Relaxed structures from a DFT study of Cr on Rh's site at the 1/2⟨110⟩ edge dislocation in Rh (Fm-3m)

They can include metastable forms and reference structures, such as a clean host or a free molecule. Learned potentials proposed many of the starting structures, and made any amorphous part.

The defect in the dipole's cell (CrRh743), relaxed in PBEsol with the first 500 atoms held:
744
Lattice="41.6992 0 0 0.0692 26.1953 2.3156 0 0 9.2623" pbc="T T T"
Rh 16.78 1.034 0.742
Rh 36.153 1.019 0.745
Rh 14 1.176 0.719
Rh 38.925 1.153 0.724
Rh 0.006 1.285 0.7
Rh 11.214 1.309 0.691
Rh 2.791 1.379 0.671
Rh 5.601 1.407 0.656
Rh 8.422 1.389 0.664
Rh 30.493 7.317 0.715
Rh 33.156 7.396 0.716
Rh 17.188 7.516 0.725
Rh 35.806 7.503 0.72
Rh 38.43 7.634 0.739
Rh 25.084 0.738 0.801
Rh 27.861 0.737 0.801
Rh 22.314 0.795 0.788
Rh 30.628 0.792 0.788
Rh 19.55 0.901 0.766
Rh 33.389 0.894 0.767
Rh 14.578 7.658 0.751
Rh 12.017 7.824 0.811
Rh 41.007 7.792 0.788
Rh 1.848 7.905 0.868
Rh 4.384 7.889 0.949
Rh 9.481 7.899 0.9
Rh 6.939 7.875 0.963
Rh 7.033 3.547 1.344
Rh 12.718 3.399 1.441
Rh 1.308 3.503 1.411
Rh 9.903 3.521 1.391
Rh 4.162 3.551 1.354
Rh 23.738 2.932 1.529
Rh 26.478 2.904 1.532
Rh 29.216 2.93 1.529
Rh 20.998 3.008 1.517
Rh 31.953 3.004 1.519
Rh 18.252 3.119 1.499
Rh 34.696 3.109 1.502
Rh 37.447 3.234 1.481
Rh 15.493 3.253 1.474
Rh 40.213 3.371 1.452
Rh 34.407 9.638 1.492
Rh 37.022 9.764 1.509
Rh 13.395 9.936 1.548
Rh 39.62 9.91 1.537
Rh 36.844 16.389 1.54
Rh 0.509 10.043 1.577
Rh 3.093 10.103 1.615
Rh 5.663 10.103 1.632
Rh 8.229 10.099 1.623
Rh 10.809 10.058 1.59
Rh 39.457 16.518 1.558
Rh 0.388 16.619 1.567
Rh 10.941 16.633 1.568
Rh 3.026 16.684 1.574
Rh 5.665 16.708 1.577
Rh 8.304 16.691 1.575
Rh 5.607 5.671 1.94
Rh 2.731 5.662 2.002
Rh 8.459 5.662 1.965
Rh 11.401 5.601 2.108
Rh 16.992 5.339 2.244
Rh 35.967 5.327 2.25
Rh 14.24 5.472 2.208
Rh 38.702 5.452 2.223
Rh 41.498 5.583 2.156
Rh 7.062 25.436 2.25
Rh 22.426 5.138 2.272
Rh 25.132 5.09 2.277
Rh 27.836 5.09 2.277
Rh 30.541 5.136 2.273
Rh 19.714 5.225 2.262
Rh 33.25 5.219 2.264
Rh 35.662 11.901 2.276
Rh 38.263 12.043 2.299
Rh 12.157 12.201 2.336
Rh 40.862 12.181 2.328
Rh 35.438 18.519 2.309
Rh 38.056 18.652 2.33
Rh 1.667 18.846 2.336
Rh 12.33 18.779 2.334
Rh 40.704 18.763 2.335
Rh 4.334 18.893 2.336
Rh 7.002 18.897 2.336
Rh 9.669 18.858 2.336
Rh 34.92 25 2.33
Rh 37.693 25.135 2.309
Rh 15.367 25.154 2.306
Rh 12.598 25.284 2.283
Rh 40.458 25.262 2.287
Rh 1.52 25.368 2.266
Rh 4.286 25.429 2.251
Rh 9.834 25.385 2.261
Rh 1.765 12.274 2.36
Rh 4.365 12.309 2.383
Rh 6.959 12.308 2.386
Rh 9.555 12.281 2.368
Rh 32.139 24.871 2.355
Rh 15.391 1.105 3.046
Rh 37.538 1.086 3.05
Rh 12.607 1.247 3.021
Rh 40.314 1.221 3.028
Rh 1.398 1.339 3
Rh 4.191 1.401 2.976
Rh 7.014 1.404 2.972
Rh 9.82 1.358 2.991
Rh 31.826 7.352 3.031
Rh 34.484 7.447 3.033
Rh 15.878 7.583 3.05
Rh 37.122 7.566 3.042
Rh 26.473 0.73 3.118
Rh 20.932 0.843 3.093
Rh 23.698 0.76 3.112
Rh 29.246 0.758 3.112
Rh 32.009 0.839 3.093
Rh 18.166 0.966 3.069
Rh 34.77 0.955 3.071
Rh 13.291 7.742 3.093
Rh 39.725 7.71 3.074
Rh 0.58 7.864 3.14
Rh 36.904 14.182 3.078
Rh 39.507 14.319 3.099
Rh 0.423 14.427 3.116
Rh 10.9 14.44 3.12
Rh 3.044 14.491 3.131
Rh 5.663 14.512 3.139
Rh 8.281 14.496 3.134
Rh 36.52 20.767 3.131
Rh 13.798 20.905 3.111
Rh 39.245 20.887 3.111
Rh 0.26 20.987 3.099
Rh 11.084 21.003 3.098
Rh 2.967 21.057 3.092
Rh 5.671 21.086 3.089
Rh 8.376 21.067 3.091
Rh 3.115 7.908 3.229
Rh 10.748 7.88 3.169
Rh 33.753 20.635 3.176
Rh 5.66 7.875 3.282
Rh 8.213 7.888 3.255
Rh 2.727 3.541 3.696
Rh 5.598 3.55 3.658
Rh 8.47 3.543 3.677
Rh 11.318 3.47 3.736
Rh 25.108 2.911 3.847
Rh 27.847 2.91 3.847
Rh 22.369 2.965 3.84
Rh 30.584 2.962 3.841
Rh 19.627 3.06 3.824
Rh 33.324 3.054 3.827
Rh 16.875 3.184 3.803
Rh 36.07 3.17 3.808
Rh 14.108 3.325 3.774
Rh 38.828 3.302 3.783
Rh 41.604 3.441 3.75
Rh 33.093 9.586 3.803
Rh 35.717 9.698 3.815
Rh 38.323 9.835 3.837
Rh 14.689 9.859 3.846
Rh 35.545 16.317 3.842
Rh 1.567 23.199 3.843
Rh 9.782 23.215 3.841
Rh 4.304 23.256 3.836
Rh 7.043 23.263 3.835
Rh 12.102 10.006 3.884
Rh 40.914 9.983 3.872
Rh 1.802 10.084 3.913
Rh 4.38 10.106 3.942
Rh 6.945 10.101 3.946
Rh 9.517 10.087 3.924
Rh 38.149 16.457 3.866
Rh 12.256 16.589 3.879
Rh 40.77 16.573 3.879
Rh 1.706 16.656 3.886
Rh 4.346 16.701 3.892
Rh 6.985 16.704 3.892
Rh 9.623 16.667 3.887
Rh 35.018 22.852 3.903
Rh 15.274 23.003 3.876
Rh 37.778 22.985 3.877
Rh 12.524 23.124 3.856
Rh 40.526 23.104 3.858
Rh 9.921 5.642 4.338
Rh 4.181 5.672 4.271
Rh 7.027 5.668 4.258
Rh 1.252 5.631 4.398
Rh 15.623 5.404 4.545
Rh 12.839 5.542 4.488
Rh 40.089 5.519 4.515
Rh 23.779 5.109 4.591
Rh 26.484 5.084 4.593
Rh 29.188 5.107 4.591
Rh 21.071 5.178 4.583
Rh 31.895 5.173 4.585
Rh 18.355 5.279 4.57
Rh 34.607 5.27 4.573
Rh 37.33 5.388 4.554
Rh 34.359 11.836 4.581
Rh 36.964 11.971 4.602
Rh 13.456 12.138 4.636
Rh 39.562 12.115 4.629
Rh 36.742 18.589 4.638
Rh 39.378 18.711 4.65
Rh 16.755 25.083 4.633
Rh 36.308 25.068 4.635
Rh 13.981 25.221 4.61
Rh 39.076 25.2 4.614
Rh 0.14 25.319 4.592
Rh 11.216 25.34 4.587
Rh 2.901 25.405 4.573
Rh 5.673 25.44 4.565
Rh 8.449 25.417 4.569
Rh 0.464 12.235 4.659
Rh 10.856 12.248 4.668
Rh 3.066 12.298 4.689
Rh 5.662 12.311 4.703
Rh 8.256 12.3 4.695
Rh 0.334 18.808 4.651
Rh 11.001 18.823 4.651
Rh 3 18.874 4.652
Rh 5.669 18.9 4.652
Rh 8.336 18.883 4.652
Rh 30.748 24.82 4.686
Rh 33.53 24.933 4.658
Rh 0.006 1.285 5.331
Rh 11.214 1.309 5.322
Rh 2.791 1.379 5.302
Rh 5.601 1.407 5.287
Rh 8.422 1.389 5.295
Rh 30.493 7.317 5.347
Rh 33.156 7.396 5.347
Rh 25.084 0.738 5.432
Rh 27.861 0.737 5.432
Rh 22.314 0.795 5.419
Rh 30.628 0.792 5.419
Rh 19.55 0.901 5.397
Rh 33.389 0.894 5.398
Rh 16.78 1.034 5.373
Rh 36.153 1.019 5.376
Rh 14 1.176 5.35
Rh 38.925 1.153 5.355
Rh 17.188 7.516 5.356
Rh 35.806 7.503 5.351
Rh 38.43 7.634 5.37
Rh 14.578 7.658 5.382
Rh 12.017 7.824 5.443
Rh 41.007 7.792 5.419
Rh 35.604 14.11 5.38
Rh 38.204 14.253 5.405
Rh 12.208 14.394 5.427
Rh 40.813 14.378 5.423
Rh 1.733 14.465 5.44
Rh 9.59 14.474 5.443
Rh 37.885 20.829 5.435
Rh 40.603 20.94 5.42
Rh 1.614 21.026 5.41
Rh 9.729 21.04 5.409
Rh 12.44 20.958 5.419
Rh 4.32 21.077 5.406
Rh 7.023 21.083 5.405
Rh 1.848 7.905 5.5
Rh 9.481 7.899 5.531
Rh 4.354 14.506 5.452
Rh 6.972 14.509 5.454
Rh 35.145 20.702 5.464
Rh 4.384 7.889 5.58
Rh 6.939 7.875 5.594
Rh 1.308 3.503 6.042
Rh 7.033 3.547 5.975
Rh 9.903 3.521 6.022
Rh 4.162 3.551 5.985
Rh 20.998 3.008 6.148
Rh 18.252 3.119 6.13
Rh 34.696 3.109 6.133
Rh 37.447 3.234 6.112
Rh 15.493 3.252 6.105
Rh 12.718 3.399 6.072
Rh 40.213 3.371 6.083
Rh 34.407 9.638 6.123
Rh 37.022 9.764 6.14
Rh 5.673 23.266 6.15
Rh 23.738 2.932 6.16
Rh 26.478 2.904 6.163
Rh 29.216 2.93 6.161
Rh 31.953 3.004 6.15
Rh 13.395 9.936 6.179
Rh 39.62 9.91 6.169
Rh 0.509 10.043 6.208
Rh 3.093 10.103 6.246
Rh 10.809 10.058 6.221
Rh 36.844 16.389 6.171
Rh 39.457 16.518 6.189
Rh 0.388 16.619 6.198
Rh 10.941 16.633 6.199
Rh 3.026 16.684 6.205
Rh 5.665 16.708 6.208
Rh 8.304 16.691 6.206
Rh 33.633 22.782 6.235
Rh 36.4 22.92 6.205
Rh 39.153 23.047 6.183
Rh 13.897 23.066 6.181
Rh 0.198 23.155 6.166
Rh 2.935 23.233 6.154
Rh 8.413 23.245 6.153
Rh 11.152 23.174 6.163
Rh 5.663 10.103 6.263
Rh 8.229 10.099 6.254
Rh 2.731 5.662 6.633
Rh 5.607 5.671 6.571
Rh 8.459 5.662 6.597
Rh 11.401 5.601 6.739
Rh 14.24 5.472 6.839
Rh 41.498 5.583 6.787
Rh 22.426 5.138 6.903
Rh 25.132 5.09 6.908
Rh 27.836 5.09 6.908
Rh 30.541 5.136 6.904
Rh 19.714 5.225 6.893
Rh 33.25 5.219 6.895
Rh 16.992 5.339 6.875
Rh 35.967 5.327 6.881
Rh 38.702 5.452 6.854
Rh 35.662 11.901 6.907
Rh 38.263 12.043 6.93
Rh 35.438 18.519 6.94
Rh 37.693 25.135 6.94
Rh 15.367 25.154 6.937
Rh 12.598 25.284 6.914
Rh 40.458 25.262 6.919
Rh 1.52 25.368 6.897
Rh 4.286 25.429 6.883
Rh 7.062 25.436 6.881
Rh 9.834 25.385 6.892
Rh 12.157 12.201 6.967
Rh 40.862 12.181 6.959
Rh 1.765 12.274 6.991
Rh 4.365 12.309 7.014
Rh 6.959 12.308 7.017
Rh 9.555 12.281 6.999
Rh 38.056 18.652 6.961
Rh 1.667 18.846 6.967
Rh 12.33 18.779 6.965
Rh 40.704 18.763 6.967
Rh 4.334 18.893 6.967
Rh 7.002 18.897 6.967
Rh 9.669 18.858 6.967
Rh 32.139 24.871 6.986
Rh 34.92 25 6.961
Rh 1.398 1.339 7.631
Rh 4.191 1.401 7.607
Rh 7.014 1.404 7.603
Rh 9.82 1.358 7.622
Rh 26.473 0.73 7.749
Rh 20.932 0.843 7.724
Rh 23.698 0.76 7.743
Rh 29.246 0.758 7.742
Rh 32.009 0.839 7.724
Rh 18.166 0.966 7.7
Rh 34.77 0.955 7.702
Rh 15.391 1.105 7.677
Rh 37.538 1.086 7.681
Rh 12.607 1.247 7.652
Rh 40.314 1.221 7.659
Rh 31.826 7.352 7.662
Rh 34.484 7.447 7.663
Rh 15.878 7.583 7.681
Rh 37.122 7.566 7.673
Rh 13.291 7.742 7.723
Rh 39.725 7.71 7.705
Rh 36.904 14.182 7.709
Rh 39.507 14.319 7.73
Rh 0.423 14.427 7.747
Rh 13.798 20.905 7.742
Rh 39.245 20.887 7.742
Rh 0.26 20.987 7.73
Rh 11.084 21.003 7.729
Rh 2.967 21.057 7.723
Rh 5.671 21.086 7.721
Rh 8.376 21.067 7.722
Rh 0.58 7.864 7.771
Rh 10.748 7.88 7.8
Rh 10.9 14.44 7.751
Rh 3.044 14.491 7.762
Rh 5.663 14.512 7.77
Rh 8.281 14.496 7.765
Rh 33.753 20.635 7.808
Rh 36.52 20.767 7.763
Rh 3.115 7.909 7.86
Rh 5.66 7.875 7.913
Rh 8.213 7.888 7.885
Rh 2.727 3.541 8.327
Rh 5.598 3.55 8.288
Rh 8.47 3.543 8.308
Rh 16.874 3.183 8.434
Rh 36.07 3.17 8.439
Rh 14.108 3.325 8.405
Rh 38.828 3.302 8.414
Rh 41.604 3.441 8.381
Rh 11.318 3.469 8.366
Rh 33.093 9.586 8.434
Rh 35.717 9.698 8.446
Rh 25.108 2.911 8.478
Rh 27.847 2.91 8.478
Rh 22.369 2.965 8.471
Rh 30.584 2.962 8.472
Rh 19.627 3.06 8.455
Rh 33.324 3.054 8.457
Rh 38.323 9.835 8.468
Rh 14.689 9.859 8.477
Rh 12.102 10.006 8.515
Rh 40.914 9.983 8.503
Rh 1.802 10.084 8.544
Rh 35.545 16.317 8.473
Rh 38.149 16.457 8.497
Rh 12.256 16.589 8.51
Rh 40.77 16.573 8.51
Rh 1.706 16.656 8.517
Rh 4.346 16.701 8.523
Rh 6.985 16.704 8.523
Rh 9.623 16.667 8.518
Rh 35.018 22.852 8.534
Rh 15.274 23.003 8.507
Rh 37.778 22.985 8.508
Rh 12.524 23.124 8.487
Rh 40.526 23.104 8.489
Rh 1.567 23.199 8.474
Rh 9.782 23.215 8.472
Rh 4.304 23.256 8.467
Rh 7.043 23.263 8.466
Rh 4.38 10.106 8.573
Rh 6.945 10.101 8.577
Rh 9.517 10.087 8.555
Rh 4.181 5.672 8.902
Rh 7.027 5.668 8.889
Rh 1.251 5.631 9.029
Rh 9.921 5.642 8.969
Rh 12.839 5.542 9.119
Rh 40.089 5.519 9.145
Rh 23.779 5.109 9.221
Rh 26.484 5.084 9.224
Rh 29.188 5.107 9.222
Rh 21.071 5.178 9.214
Rh 31.895 5.173 9.216
Rh 18.355 5.279 9.201
Rh 34.607 5.27 9.204
Rh 15.623 5.404 9.176
Rh 37.33 5.388 9.185
Rh 34.359 11.836 9.212
Rh 36.964 11.971 9.233
Rh 13.981 25.221 9.241
Rh 39.076 25.2 9.245
Rh 0.14 25.319 9.223
Rh 11.216 25.34 9.218
Rh 2.901 25.405 9.204
Rh 5.673 25.44 9.196
Rh 8.449 25.417 9.2
Rh 13.456 12.138 9.266
Rh 39.562 12.115 9.259
Rh 0.464 12.235 9.29
Rh 10.856 12.248 9.299
Rh 3.066 12.298 9.32
Rh 5.662 12.311 9.334
Rh 8.256 12.3 9.326
Rh 36.742 18.589 9.269
Rh 39.378 18.711 9.28
Rh 0.334 18.808 9.282
Rh 11.001 18.823 9.282
Rh 3 18.874 9.282
Rh 5.669 18.9 9.283
Rh 8.336 18.883 9.282
Rh 30.748 24.82 9.317
Rh 33.53 24.933 9.288
Rh 16.755 25.083 9.264
Rh 36.308 25.068 9.266
Rh 35.604 14.11 10.011
Rh 38.204 14.253 10.035
Rh 1.614 21.026 10.041
Rh 9.729 21.04 10.04
Rh 12.44 20.958 10.05
Rh 4.32 21.078 10.036
Rh 7.023 21.083 10.036
Rh 12.208 14.394 10.057
Rh 40.813 14.378 10.054
Rh 1.733 14.465 10.071
Rh 4.354 14.506 10.083
Rh 6.972 14.509 10.085
Rh 9.59 14.474 10.074
Rh 35.145 20.702 10.095
Rh 37.885 20.829 10.066
Rh 40.603 20.94 10.051
Rh 36.4 22.92 10.836
Rh 39.153 23.047 10.813
Rh 13.897 23.066 10.812
Rh 0.198 23.155 10.796
Rh 2.935 23.233 10.785
Rh 8.413 23.245 10.784
Rh 11.152 23.174 10.794
Rh 5.673 23.266 10.781
Rh 33.633 22.782 10.866
Rh 22.492 7.322 0.715
Rh 25.157 7.277 0.714
Rh 27.825 7.275 0.715
Rh 19.832 7.403 0.718
Cr 23.95 16.101 1.429
Rh 29.078 16.066 1.432
Rh 21.225 9.549 1.485
Rh 23.86 9.491 1.478
Rh 26.497 9.464 1.475
Rh 29.137 9.482 1.477
Rh 31.776 9.541 1.483
Rh 18.598 9.65 1.496
Rh 15.988 9.783 1.516
Rh 21.406 16.117 1.463
Rh 31.657 16.115 1.469
Rh 34.244 16.243 1.509
Rh 18.779 16.254 1.509
Rh 16.187 16.405 1.539
Rh 13.574 16.535 1.557
Rh 25.236 18.247 2.1
Rh 27.788 18.282 2.097
Rh 22.579 11.714 2.24
Rh 25.192 11.673 2.228
Rh 27.81 11.664 2.228
Rh 30.432 11.699 2.24
Rh 22.708 18.231 2.151
Rh 30.327 18.263 2.172
Rh 19.961 11.791 2.257
Rh 33.052 11.78 2.257
Rh 17.352 11.916 2.278
Rh 14.754 12.065 2.305
Rh 20.167 18.364 2.252
Rh 32.865 18.36 2.256
Rh 17.596 18.532 2.306
Rh 14.978 18.67 2.328
Rh 18.146 25.012 2.329
Rh 23.722 24.786 2.385
Rh 26.538 24.761 2.395
Rh 29.352 24.783 2.383
Rh 20.932 24.875 2.356
Rh 23.824 7.294 3.03
Rh 26.491 7.27 3.03
Rh 29.16 7.291 3.031
Rh 21.161 7.357 3.031
Rh 18.508 7.456 3.035
Rh 21.314 13.933 3.018
Rh 23.913 13.909 2.966
Rh 26.505 13.859 2.979
Rh 29.099 13.872 2.987
Rh 31.703 13.924 3.018
Rh 34.305 14.039 3.05
Rh 18.716 14.053 3.049
Rh 16.119 14.2 3.079
Rh 13.515 14.338 3.101
Rh 16.528 20.784 3.133
Rh 19.303 20.644 3.182
Rh 22.207 20.533 3.328
Rh 30.873 20.531 3.306
Rh 25.102 20.492 3.416
Rh 27.953 20.497 3.416
Rh 22.668 16.09 3.732
Rh 25.211 16.075 3.697
Rh 27.786 16.066 3.734
Rh 22.541 9.512 3.795
Rh 25.179 9.469 3.79
Rh 27.817 9.468 3.79
Rh 30.457 9.506 3.795
Rh 19.91 9.595 3.805
Rh 17.29 9.713 3.82
Rh 30.366 16.081 3.765
Rh 20.077 16.18 3.802
Rh 32.954 16.172 3.806
Rh 17.483 16.331 3.841
Rh 14.879 16.474 3.865
Rh 20.829 22.714 3.941
Rh 32.239 22.714 3.937
Rh 18.04 22.863 3.904
Rh 23.666 22.632 4.001
Rh 26.531 22.616 4.024
Rh 29.408 22.624 3.993
Rh 23.959 18.278 4.442
Rh 26.512 18.297 4.402
Rh 29.059 18.263 4.444
Rh 26.501 11.662 4.542
Rh 29.121 11.676 4.549
Rh 21.429 18.296 4.529
Rh 31.595 18.294 4.532
Rh 21.269 11.744 4.564
Rh 23.885 11.674 4.554
Rh 31.743 11.734 4.564
Rh 18.654 11.849 4.582
Rh 16.052 11.989 4.606
Rh 18.886 18.449 4.596
Rh 34.145 18.441 4.602
Rh 16.291 18.604 4.636
Rh 13.656 18.728 4.648
Rh 22.325 24.822 4.687
Rh 25.127 24.767 4.709
Rh 27.949 24.765 4.707
Rh 19.54 24.939 4.656
Rh 22.491 7.32 5.346
Rh 25.158 7.276 5.346
Rh 27.825 7.275 5.346
Rh 19.832 7.403 5.348
Rh 22.615 13.903 5.314
Rh 25.208 13.87 5.292
Rh 27.8 13.863 5.296
Rh 30.401 13.89 5.318
Rh 20.015 13.986 5.349
Rh 33.005 13.975 5.35
Rh 17.417 14.125 5.381
Rh 14.818 14.272 5.407
Rh 15.16 20.847 5.435
Rh 32.337 20.574 5.541
Rh 17.906 20.715 5.468
Rh 20.724 20.58 5.552
Rh 23.672 20.509 5.709
Rh 26.528 20.499 5.742
Rh 29.397 20.504 5.695
Rh 26.513 16.07 6.048
Rh 21.224 9.549 6.115
Rh 23.86 9.485 6.108
Rh 26.498 9.464 6.105
Rh 29.138 9.482 6.108
Rh 31.776 9.542 6.114
Rh 18.597 9.65 6.127
Rh 15.988 9.783 6.147
Rh 21.359 16.124 6.101
Rh 23.943 16.075 6.062
Rh 29.078 16.067 6.063
Rh 31.661 16.116 6.1
Rh 34.249 16.243 6.14
Rh 18.777 16.254 6.14
Rh 16.181 16.406 6.17
Rh 13.569 16.535 6.188
Rh 19.427 22.79 6.236
Rh 16.655 22.935 6.204
Rh 25.101 22.621 6.338
Rh 27.972 22.618 6.331
Rh 22.234 22.658 6.284
Rh 30.832 22.655 6.278
Rh 25.233 18.284 6.728
Rh 27.789 18.285 6.73
Rh 22.698 18.269 6.803
Rh 30.328 18.262 6.804
Rh 22.576 11.708 6.875
Rh 25.194 11.667 6.863
Rh 27.811 11.664 6.86
Rh 30.432 11.699 6.872
Rh 19.959 11.79 6.889
Rh 33.052 11.78 6.888
Rh 17.352 11.917 6.909
Rh 14.754 12.065 6.936
Rh 20.161 18.364 6.883
Rh 32.866 18.36 6.886
Rh 17.594 18.532 6.937
Rh 14.977 18.67 6.959
Rh 23.721 24.786 7.016
Rh 26.538 24.763 7.027
Rh 29.352 24.784 7.014
Rh 20.932 24.876 6.988
Rh 18.146 25.012 6.96
Rh 23.912 13.877 7.616
Rh 26.504 13.862 7.61
Rh 29.098 13.871 7.622
Rh 31.703 13.924 7.65
Rh 23.824 7.295 7.66
Rh 26.491 7.27 7.662
Rh 29.158 7.294 7.663
Rh 21.161 7.358 7.663
Rh 18.509 7.459 7.667
Rh 21.315 13.935 7.651
Rh 34.305 14.039 7.681
Rh 18.717 14.052 7.683
Rh 16.119 14.2 7.71
Rh 13.515 14.338 7.733
Rh 19.303 20.645 7.815
Rh 16.527 20.783 7.764
Rh 22.195 20.537 7.949
Rh 30.871 20.531 7.937
Rh 27.952 20.498 8.049
Rh 25.111 20.497 8.053
Rh 22.542 9.512 8.428
Rh 25.178 9.47 8.422
Rh 27.817 9.468 8.422
Rh 30.458 9.507 8.427
Rh 19.91 9.596 8.437
Rh 22.669 16.083 8.431
Rh 25.215 16.062 8.399
Rh 27.786 16.064 8.372
Rh 30.366 16.08 8.395
Rh 20.076 16.18 8.438
Rh 32.954 16.172 8.436
Rh 17.29 9.713 8.451
Rh 17.483 16.331 8.471
Rh 14.879 16.474 8.496
Rh 18.039 22.864 8.535
Rh 23.664 22.625 8.631
Rh 29.407 22.624 8.625
Rh 20.824 22.719 8.573
Rh 32.239 22.713 8.568
Rh 26.537 22.623 8.656
Rh 26.509 18.299 9.031
Rh 23.96 18.232 9.099
Rh 29.059 18.261 9.078
Rh 21.265 11.736 9.195
Rh 23.886 11.689 9.183
Rh 26.505 11.654 9.173
Rh 29.121 11.676 9.181
Rh 31.743 11.733 9.195
Rh 18.654 11.849 9.214
Rh 16.052 11.989 9.237
Rh 21.431 18.307 9.157
Rh 31.594 18.294 9.163
Rh 18.885 18.447 9.232
Rh 34.145 18.441 9.233
Rh 16.291 18.605 9.267
Rh 13.656 18.728 9.279
Rh 22.326 24.822 9.319
Rh 25.125 24.768 9.34
Rh 27.95 24.766 9.339
Rh 19.538 24.941 9.289
Rh 25.194 13.899 9.937
Rh 27.798 13.862 9.927
Rh 30.4 13.889 9.949
Rh 22.626 13.925 9.957
Rh 20.017 13.985 9.98
Rh 33.004 13.975 9.981
Rh 17.418 14.124 10.012
Rh 14.819 14.272 10.038
Rh 17.907 20.715 10.099
Rh 15.16 20.847 10.067
Rh 20.733 20.582 10.189
Rh 32.337 20.574 10.172
Rh 23.665 20.495 10.331
Rh 29.397 20.504 10.326
Rh 26.526 20.494 10.378
Rh 26.468 16.064 10.68
Rh 16.655 22.935 10.835
Rh 22.239 22.655 10.916
Rh 30.832 22.655 10.909
Rh 19.428 22.789 10.868
Rh 25.095 22.616 10.965
Rh 27.969 22.616 10.963
